Relaxed structures from a DFT study of F on O's site next to N on O's site in MgO (Fm-3m)

They can include metastable forms and reference structures, such as a clean host or a free molecule. Learned potentials proposed many of the starting structures, and made any amorphous part.

A periodic cell (FMg80NO78), relaxed in DD-r2SCAN (33.3% exact exchange):
160
Lattice="4.1658 8.3316 -8.3316 8.3316 8.3316 4.1658 8.3316 -8.3316 4.1658" pbc="T T T"
O 6.242 6.269 -6.267
O 8.328 4.161 -6.244
Mg 4.162 6.246 -6.248
Mg 6.247 8.332 -6.154
O 8.333 2.087 -4.167
Mg 10.401 2.091 -4.165
Mg 4.164 4.162 -4.164
O 6.248 4.175 -4.17
Mg 8.328 4.165 -4.164
O 10.415 4.163 -4.167
Mg 12.489 4.178 -4.166
Mg 6.246 6.239 -4.155
Mg 10.412 6.249 -4.166
O 4.167 6.253 -4.168
O 8.325 6.252 -4.171
O 12.494 6.251 -4.165
O 6.244 8.332 -4.152
Mg 8.336 8.332 -4.159
O 10.407 8.332 -4.171
Mg 12.498 8.332 -4.161
O 8.325 10.411 -4.171
Mg 10.412 10.415 -4.166
O 12.494 10.412 -4.165
O 10.415 12.5 -4.167
Mg 12.489 12.485 -4.166
O 8.331 0 -2.081
Mg 10.398 0 -2.074
O 12.51 0 -2.098
Mg 4.164 2.04 -2.082
O 2.046 2.1 -2.062
O 6.275 2.114 -2.078
Mg 8.325 2.082 -2.082
O 10.416 2.079 -2.086
Mg 12.494 2.085 -2.082
O 14.574 2.062 -2.101
O 4.161 4.167 -2.079
Mg 6.246 4.162 -2.082
O 8.336 4.172 -2.084
Mg 10.413 4.166 -2.083
O 12.498 4.156 -2.092
Mg 14.578 4.179 -2.074
O 16.66 4.17 -2.078
O 6.247 6.248 -2.081
Mg 8.331 6.248 -2.083
O 10.409 6.245 -2.092
O 14.581 6.248 -2.085
Mg 12.496 6.253 -2.08
Mg 16.659 6.252 -2.08
O 8.322 8.332 -2.091
Mg 10.416 8.332 -2.086
O 12.495 8.332 -2.085
Mg 14.577 8.332 -2.078
Mg 8.331 10.415 -2.083
O 10.409 10.418 -2.092
Mg 12.496 10.411 -2.08
O 14.581 10.415 -2.085
Mg 16.659 10.412 -2.08
Mg 10.413 12.497 -2.083
O 12.498 12.507 -2.092
Mg 14.578 12.484 -2.074
O 10.411 -4.162 -0.001
Mg 6.255 -2.088 -0.003
O 8.338 -2.087 0.005
Mg 10.412 -2.084 0
Mg 4.275 0 -0.042
O 6.292 0 0.036
Mg 8.332 0 0.001
O 10.418 0 -0.001
Mg 12.486 0 0.012
O 4.144 2.1 0.036
Mg 6.255 2.088 -0.003
O 8.338 2.087 0.005
Mg 10.412 2.084 0
O 12.498 2.079 -0.002
Mg 14.578 2.092 0.011
Mg 2.088 2.183 -0.007
Mg 4.173 4.174 0.001
O 6.249 4.17 0.006
Mg 8.331 4.166 0
O 10.411 4.162 -0.001
Mg 12.496 4.17 0.002
O 14.58 4.157 -0.005
Mg 16.66 4.167 0.002
Mg 6.25 6.247 0.001
O 8.328 6.249 0.001
Mg 10.418 6.243 -0.008
O 12.492 6.218 -0.029
O 16.665 6.245 -0.001
Mg 18.733 6.241 0.001
Mg 14.573 6.253 0.007
Mg 8.327 8.332 -0.01
O 10.379 8.332 -0.045
Mg 12.505 8.332 0.04
O 14.605 8.332 -0.025
Mg 16.652 8.332 0.003
O 18.73 8.332 0.001
Mg 20.732 8.332 0
Mg 10.418 10.42 -0.008
O 12.492 10.445 -0.029
Mg 14.573 10.41 0.007
F 2.021 0 0.06
Mg 10.456 8.332 1.972
Mg 6.247 -4.165 2.084
O 8.327 -4.162 2.088
Mg 10.414 -4.157 2.075
Mg 4.166 -2.085 2.082
O 6.247 -2.083 2.087
Mg 8.331 -2.08 2.084
O 10.416 -2.08 2.083
Mg 12.496 -2.085 2.086
O 4.138 0 2.06
Mg 6.258 0 2.089
O 8.34 0 2.092
Mg 10.413 0 2.087
O 12.497 0 2.086
Mg 14.578 0 2.088
Mg 4.166 2.085 2.082
O 6.247 2.083 2.087
Mg 8.331 2.08 2.084
O 10.416 2.08 2.083
Mg 12.496 2.085 2.086
O 14.578 2.083 2.085
Mg 6.247 4.165 2.084
O 8.327 4.162 2.088
Mg 10.414 4.157 2.075
O 12.493 4.165 2.087
Mg 14.578 4.17 2.084
O 16.667 4.159 2.082
Mg 8.332 6.247 2.082
O 10.378 6.231 2.104
O 14.607 6.218 2.088
Mg 16.657 6.249 2.084
O 6.253 6.252 2.088
Mg 12.495 6.291 2.084
O 18.748 6.252 2.08
O 8.354 8.332 2.108
N 12.473 8.332 2.106
Mg 14.538 8.332 2.075
O 8.348 -6.269 4.17
O 10.41 -4.143 4.17
Mg 10.414 -2.075 4.169
O 12.5 -2.08 4.168
O 10.416 0 4.168
Mg 12.496 0 4.168
O 14.585 0 4.169
Mg 10.414 2.075 4.169
O 12.5 2.08 4.168
Mg 14.581 2.084 4.167
O 16.66 2.083 4.166
O 10.41 4.144 4.17
Mg 12.505 4.157 4.167
O 14.581 4.162 4.172
Mg 16.662 4.166 4.166
Mg 10.42 6.148 4.159
O 12.475 6.231 4.202
O 8.348 6.269 4.17
O 12.503 0 6.244
Mg 14.571 0 6.242
Mg 16.664 2.085 6.247
O 14.584 2.079 6.254

A periodic cell (FMg80NO78, charge +2, net moment 2 μB), relaxed in r2SCAN:
160
Lattice="4.2038 8.4076 -8.4076 8.4076 8.4076 4.2038 8.4076 -8.4076 4.2038" pbc="T T T"
O 8.404 4.203 -6.291
Mg 4.205 6.303 -6.305
O 6.31 6.305 -6.306
Mg 8.405 6.309 -6.289
Mg 6.306 8.394 -6.314
O 8.402 8.408 -6.304
O 8.412 2.104 -4.197
Mg 10.51 2.102 -4.204
Mg 4.204 4.204 -4.202
O 6.307 4.204 -4.199
Mg 8.405 4.204 -4.197
O 10.514 4.204 -4.2
O 4.203 6.3 -4.206
Mg 6.307 6.293 -4.2
O 8.411 6.304 -4.197
Mg 10.51 6.306 -4.204
O 6.303 8.39 -4.199
Mg 8.417 8.392 -4.202
O 10.506 8.407 -4.201
O 8.382 10.532 -4.2
Mg 10.523 10.497 -4.203
O 10.529 12.612 -4.203
Mg 12.604 12.611 -4.188
Mg 14.727 4.204 -2.22
Mg 6.316 0.038 -2.094
O 8.404 -0.002 -2.102
Mg 10.512 0.003 -2.101
O 12.617 0.008 -2.095
O 2.096 2.105 -2.108
Mg 4.203 2.117 -2.104
O 6.308 2.11 -2.096
Mg 8.409 2.107 -2.098
O 10.52 2.111 -2.09
Mg 12.613 2.094 -2.12
O 14.71 2.126 -2.077
O 4.203 4.204 -2.104
Mg 6.306 4.204 -2.101
O 8.416 4.204 -2.09
Mg 10.495 4.204 -2.124
O 12.64 4.204 -2.099
O 16.794 4.204 -2.08
O 6.308 6.298 -2.096
Mg 8.409 6.301 -2.098
O 10.519 6.298 -2.091
Mg 12.613 6.316 -2.12
O 14.711 6.282 -2.078
Mg 6.314 8.37 -2.093
O 8.402 8.412 -2.102
Mg 10.511 8.405 -2.101
O 12.616 8.401 -2.096
Mg 14.714 8.421 -2.11
O 16.811 8.406 -2.099
Mg 8.426 10.499 -2.102
O 10.508 10.509 -2.106
Mg 12.612 10.512 -2.101
O 14.716 10.51 -2.102
Mg 16.812 10.505 -2.085
Mg 10.528 12.612 -2.093
O 12.61 12.612 -2.098
Mg 14.698 12.611 -2.085
Mg 12.539 4.208 -0.098
Mg 6.302 -2.092 0.01
O 8.397 -2.109 -0.011
Mg 10.51 -2.105 -0.002
O 2.105 0.003 -0.001
Mg 4.202 0.021 0.009
O 6.299 -0.004 -0.006
Mg 8.406 0 0.001
O 10.515 0.005 0.003
Mg 12.604 -0.036 -0.008
Mg 14.72 1.994 -0.006
Mg 2.101 2.097 -0.017
O 4.197 2.108 0.005
Mg 6.303 2.106 0.003
O 8.41 2.104 0.007
Mg 10.498 2.093 0.004
O 12.639 2.14 0.02
Mg 4.214 4.204 -0.015
O 6.301 4.204 0.007
Mg 8.392 4.204 0.001
O 10.525 4.204 0.031
F 14.735 4.205 -0.021
Mg 16.932 4.204 -0.012
Mg 6.303 6.302 0.003
O 8.41 6.304 0.007
Mg 10.499 6.315 0.003
O 12.64 6.274 0.014
O 16.791 6.284 0.003
Mg 18.931 6.318 0.001
Mg 14.721 6.416 -0.008
Mg 8.406 8.408 0.001
O 10.515 8.403 0.002
Mg 12.605 8.444 -0.01
O 14.712 8.427 0.004
Mg 16.826 8.424 0.002
O 18.915 8.409 0.003
Mg 10.51 10.513 -0.002
O 12.61 10.515 -0.003
Mg 14.714 10.523 0.003
Mg 6.301 -4.204 2.117
O 8.396 -4.204 2.091
Mg 10.51 -4.204 2.093
O 6.299 -2.105 2.098
Mg 8.402 -2.103 2.098
O 10.504 -2.105 2.095
Mg 12.61 -2.117 2.1
Mg 6.303 -0.001 2.102
O 8.407 0 2.099
Mg 10.497 -0.021 2.102
O 12.614 -0.024 2.099
Mg 12.604 1.979 2.11
Mg 4.205 2.101 2.101
O 6.298 2.102 2.107
Mg 8.392 2.093 2.104
O 10.527 2.109 2.104
O 14.694 2.141 2.075
Mg 6.313 4.204 2.094
O 8.395 4.203 2.106
Mg 10.418 4.2 2.144
N 12.643 4.201 2.071
O 16.812 4.204 2.073
O 6.299 6.306 2.107
Mg 8.393 6.313 2.104
O 10.533 6.293 2.102
O 14.699 6.273 2.073
Mg 16.834 6.318 2.101
O 18.917 6.307 2.098
Mg 12.611 6.429 2.103
O 8.408 8.407 2.099
Mg 10.499 8.429 2.101
O 12.615 8.432 2.098
Mg 14.812 4.208 2.175
Mg 8.407 -8.406 4.202
O 8.41 -6.303 4.203
Mg 8.4 -4.203 4.183
O 10.508 -4.204 4.18
O 8.409 -2.104 4.203
Mg 10.508 -2.097 4.187
O 12.605 -2.108 4.209
Mg 8.406 -0.002 4.202
O 10.512 -0.004 4.203
Mg 12.609 -0.022 4.215
O 14.707 0.004 4.197
O 8.41 2.097 4.202
Mg 10.5 2.096 4.213
O 12.61 2.109 4.187
Mg 14.709 2.093 4.215
O 16.804 2.109 4.192
O 10.495 4.203 4.218
O 14.682 4.204 4.188
Mg 16.837 4.204 4.218
O 18.911 4.204 4.198
O 8.411 6.311 4.201
Mg 10.502 6.309 4.212
O 12.611 6.293 4.181
Mg 12.567 4.2 4.295
Mg 12.614 -2.101 6.305
Mg 14.712 0.001 6.306
O 14.708 2.104 6.302
Mg 16.811 2.103 6.302

A periodic cell (FMg80NO78, charge +1, net moment 1 μB), relaxed in r2SCAN:
160
Lattice="4.2038 8.4076 -8.4076 8.4076 8.4076 4.2038 8.4076 -8.4076 4.2038" pbc="T T T"
O 8.405 4.204 -6.29
Mg 4.203 6.304 -6.307
O 6.308 6.3 -6.31
Mg 8.406 6.313 -6.292
Mg 6.303 8.396 -6.315
O 8.404 8.403 -6.306
O 8.408 2.103 -4.201
Mg 10.509 2.102 -4.206
O 2.106 4.204 -4.199
Mg 4.203 4.204 -4.2
O 6.306 4.204 -4.201
Mg 8.405 4.204 -4.198
O 10.505 4.204 -4.208
O 4.204 6.301 -4.204
Mg 6.304 6.299 -4.201
O 8.407 6.306 -4.199
Mg 10.51 6.306 -4.202
O 6.298 8.397 -4.202
Mg 8.408 8.402 -4.202
O 10.506 8.409 -4.201
Mg 12.61 8.407 -4.201
O 8.387 10.516 -4.201
Mg 10.508 10.511 -4.203
O 10.509 12.614 -4.203
Mg 12.598 12.612 -4.195
Mg 6.315 0.024 -2.09
O 8.407 0.003 -2.097
Mg 10.51 0 -2.102
O 12.61 -0.003 -2.103
O 2.098 2.102 -2.106
Mg 4.202 2.112 -2.101
O 6.308 2.106 -2.098
Mg 8.408 2.103 -2.1
O 10.509 2.102 -2.099
Mg 12.605 2.088 -2.122
O 14.705 2.081 -2.112
O 4.204 4.203 -2.1
Mg 6.305 4.204 -2.1
O 8.412 4.204 -2.097
Mg 10.498 4.202 -2.119
O 12.592 4.197 -2.133
Mg 14.725 4.185 -2.124
O 6.307 6.303 -2.099
Mg 8.408 6.305 -2.1
O 10.513 6.303 -2.095
Mg 12.615 6.305 -2.11
O 14.711 6.3 -2.084
Mg 6.312 8.388 -2.099
O 8.402 8.412 -2.102
Mg 10.509 8.407 -2.102
O 12.614 8.403 -2.097
Mg 14.714 8.413 -2.103
Mg 8.415 10.51 -2.105
O 10.511 10.507 -2.103
Mg 12.611 10.511 -2.102
O 14.716 10.513 -2.105
Mg 16.814 10.503 -2.09
Mg 10.516 12.613 -2.097
O 12.615 12.611 -2.105
Mg 14.702 12.611 -2.089
Mg 12.586 4.178 -0.108
Mg 6.307 -2.092 0.01
O 8.404 -2.102 0.002
Mg 10.51 -2.106 0.003
O 2.104 -0.008 -0.009
Mg 4.202 0.014 0.009
O 6.301 0.003 0.004
Mg 8.406 0 0.004
O 10.507 -0.003 0.006
Mg 12.6 -0.025 -0.009
Mg 14.692 2.041 -0.022
Mg 2.1 2.098 -0.008
O 4.201 2.102 0
Mg 6.302 2.106 0.004
O 8.409 2.104 0.007
Mg 10.5 2.091 -0.001
O 12.593 2.096 0.02
Mg 4.207 4.203 -0.002
O 6.308 4.204 -0.002
Mg 8.394 4.203 -0.008
O 10.528 4.2 0.026
N 14.682 4.204 0.031
Mg 16.836 4.224 -0.011
Mg 6.303 6.303 0.001
O 8.411 6.303 0.003
Mg 10.507 6.305 -0.001
O 12.624 6.276 0.026
O 16.824 6.327 0.007
Mg 18.921 6.313 0
Mg 14.735 6.367 0.02
Mg 8.407 8.409 -0.002
O 10.514 8.403 0.002
Mg 12.61 8.428 -0.007
O 14.712 8.418 0.006
Mg 16.825 8.419 0.002
O 18.92 8.412 -0.002
Mg 10.51 10.513 -0.001
O 12.612 10.513 -0.002
Mg 14.714 10.516 0.004
Mg 6.311 -4.203 2.113
O 8.401 -4.204 2.097
Mg 10.511 -4.205 2.104
O 6.301 -2.103 2.101
Mg 8.406 -2.101 2.104
O 10.507 -2.105 2.104
Mg 12.61 -2.112 2.104
Mg 6.303 0.002 2.106
O 8.408 0.003 2.105
Mg 10.499 -0.015 2.105
O 12.61 -0.019 2.104
Mg 12.607 1.999 2.1
Mg 4.201 2.105 2.101
O 6.301 2.1 2.107
Mg 8.393 2.093 2.104
O 10.529 2.122 2.104
O 14.686 2.13 2.09
O 4.217 4.204 2.088
Mg 6.3 4.205 2.098
O 8.39 4.204 2.103
Mg 10.404 4.202 2.106
F 12.572 4.204 2.14
Mg 14.821 4.228 2.126
O 16.846 4.21 2.121
O 6.304 6.311 2.101
Mg 8.394 6.315 2.1
O 10.533 6.282 2.099
O 14.694 6.311 2.119
Mg 16.834 6.319 2.109
O 18.923 6.31 2.104
Mg 12.613 6.408 2.104
O 8.409 8.405 2.097
Mg 10.501 8.419 2.1
O 12.61 8.426 2.101
O 8.405 -6.31 4.195
Mg 8.405 -4.206 4.196
O 10.508 -4.206 4.201
O 8.408 -2.1 4.203
Mg 10.509 -2.107 4.203
O 12.608 -2.102 4.207
O 10.511 0.001 4.204
Mg 12.61 -0.013 4.213
O 14.709 0.006 4.198
O 8.41 2.104 4.202
Mg 10.506 2.1 4.206
O 12.61 2.124 4.18
Mg 14.712 2.102 4.205
O 16.808 2.105 4.198
O 10.527 4.203 4.184
O 14.687 4.207 4.184
Mg 16.832 4.206 4.217
O 8.412 6.303 4.198
Mg 10.507 6.306 4.203
O 12.61 6.284 4.183
Mg 8.406 8.406 4.2
Mg 12.605 4.205 4.307
Mg 12.612 -2.104 6.307
O 12.609 0.005 6.303
Mg 14.712 0.002 6.304
O 14.707 2.106 6.299
Mg 16.813 2.101 6.303

A periodic cell (FMg80NO78), relaxed in r2SCAN:
160
Lattice="4.2038 8.4076 -8.4076 8.4076 8.4076 4.2038 8.4076 -8.4076 4.2038" pbc="T T T"
O 8.404 4.199 -6.301
Mg 4.2 6.304 -6.305
O 6.299 6.327 -6.324
Mg 6.304 8.408 -6.21
O 8.409 2.106 -4.205
Mg 10.496 2.11 -4.203
Mg 4.202 4.2 -4.201
O 6.305 4.213 -4.209
Mg 8.404 4.203 -4.202
O 10.51 4.201 -4.205
Mg 12.602 4.216 -4.204
O 4.205 6.31 -4.206
Mg 6.303 6.296 -4.193
O 8.401 6.309 -4.21
Mg 10.507 6.306 -4.204
O 12.608 6.308 -4.203
O 6.301 8.408 -4.189
Mg 8.412 8.408 -4.197
O 10.502 8.408 -4.209
Mg 12.612 8.408 -4.199
O 8.401 10.506 -4.21
Mg 10.507 10.51 -4.204
O 12.608 10.507 -4.203
O 10.51 12.614 -4.205
Mg 12.602 12.599 -4.204
O 8.407 0 -2.1
Mg 10.493 0 -2.093
O 12.624 0 -2.117
O 2.065 2.12 -2.081
Mg 4.201 2.057 -2.1
O 6.332 2.133 -2.097
Mg 8.401 2.101 -2.101
O 10.511 2.098 -2.105
Mg 12.608 2.104 -2.101
O 14.707 2.081 -2.12
O 4.199 4.205 -2.098
Mg 6.303 4.2 -2.101
O 8.412 4.21 -2.103
Mg 10.508 4.204 -2.102
O 12.612 4.194 -2.111
Mg 14.711 4.217 -2.093
O 16.812 4.208 -2.097
O 6.304 6.305 -2.1
Mg 8.407 6.305 -2.102
O 10.504 6.302 -2.111
Mg 12.61 6.31 -2.099
O 14.714 6.305 -2.104
Mg 16.812 6.309 -2.099
O 8.398 8.408 -2.111
Mg 10.511 8.408 -2.105
O 12.609 8.408 -2.104
Mg 14.71 8.408 -2.096
Mg 8.407 10.51 -2.102
O 10.504 10.513 -2.111
Mg 12.61 10.505 -2.099
O 14.714 10.51 -2.104
Mg 16.812 10.507 -2.099
Mg 10.508 12.611 -2.102
O 12.612 12.621 -2.111
Mg 14.711 12.598 -2.093
O 10.506 -4.2 -0.001
Mg 6.312 -2.108 -0.003
O 8.414 -2.106 0.005
Mg 10.507 -2.103 0
Mg 4.314 0 -0.044
O 6.349 0 0.037
Mg 8.408 0 0.001
O 10.513 0 -0.001
Mg 12.6 0 0.012
O 4.181 2.119 0.036
Mg 6.312 2.108 -0.003
O 8.414 2.106 0.005
Mg 10.507 2.103 0
O 12.612 2.098 -0.002
Mg 14.711 2.111 0.011
Mg 2.107 2.204 -0.007
Mg 4.212 4.212 0.001
O 6.306 4.208 0.006
Mg 8.407 4.204 0
O 10.506 4.2 -0.001
Mg 12.61 4.208 0.002
O 14.713 4.195 -0.005
Mg 16.812 4.205 0.002
Mg 6.307 6.304 0.001
O 8.404 6.306 0.001
Mg 10.513 6.3 -0.008
O 12.606 6.275 -0.029
Mg 14.706 6.31 0.007
O 16.817 6.302 -0.001
Mg 18.904 6.297 0.001
Mg 8.403 8.408 -0.01
O 10.473 8.408 -0.045
Mg 12.62 8.408 0.042
O 14.738 8.408 -0.025
Mg 16.803 8.408 0.003
O 18.901 8.408 0.001
Mg 20.92 8.408 -0.001
Mg 10.513 10.515 -0.008
O 12.606 10.54 -0.029
Mg 14.706 10.506 0.007
F 2.039 0 0.061
Mg 10.553 8.408 1.99
Mg 6.304 -4.203 2.103
O 8.403 -4.199 2.107
Mg 10.509 -4.195 2.094
Mg 4.203 -2.104 2.1
O 6.304 -2.102 2.106
Mg 8.407 -2.099 2.103
O 10.511 -2.099 2.102
Mg 12.61 -2.104 2.105
O 4.176 0 2.078
Mg 6.315 0 2.108
O 8.416 0 2.111
Mg 10.508 0 2.106
O 12.611 0 2.105
Mg 14.711 0 2.107
Mg 4.203 2.104 2.1
O 6.304 2.102 2.106
Mg 8.407 2.099 2.103
O 10.511 2.099 2.102
Mg 12.61 2.104 2.105
O 14.711 2.102 2.104
Mg 6.304 4.203 2.103
O 8.403 4.199 2.107
Mg 10.509 4.195 2.094
O 12.607 4.203 2.106
Mg 14.711 4.208 2.103
O 16.82 4.197 2.101
O 6.31 6.31 2.107
Mg 8.409 6.304 2.101
O 10.473 6.288 2.123
O 14.74 6.275 2.107
Mg 16.808 6.306 2.103
O 18.919 6.309 2.099
Mg 12.609 6.35 2.103
O 8.431 8.408 2.127
N 12.588 8.408 2.125
Mg 14.669 8.408 2.094
O 8.424 -6.327 4.208
O 10.505 -4.181 4.208
Mg 10.509 -2.094 4.207
O 12.614 -2.099 4.206
O 10.511 0 4.206
Mg 12.61 0 4.206
O 14.718 0 4.207
Mg 10.509 2.094 4.207
O 12.614 2.099 4.206
Mg 14.715 2.103 4.205
O 16.812 2.102 4.204
O 10.504 4.181 4.208
Mg 12.619 4.195 4.204
O 14.714 4.2 4.21
Mg 16.814 4.204 4.204
Mg 10.515 6.203 4.197
O 8.424 6.327 4.208
O 12.589 6.288 4.24
O 12.617 0 6.301
Mg 14.704 0 6.299
O 14.717 2.098 6.311
Mg 16.816 2.104 6.305
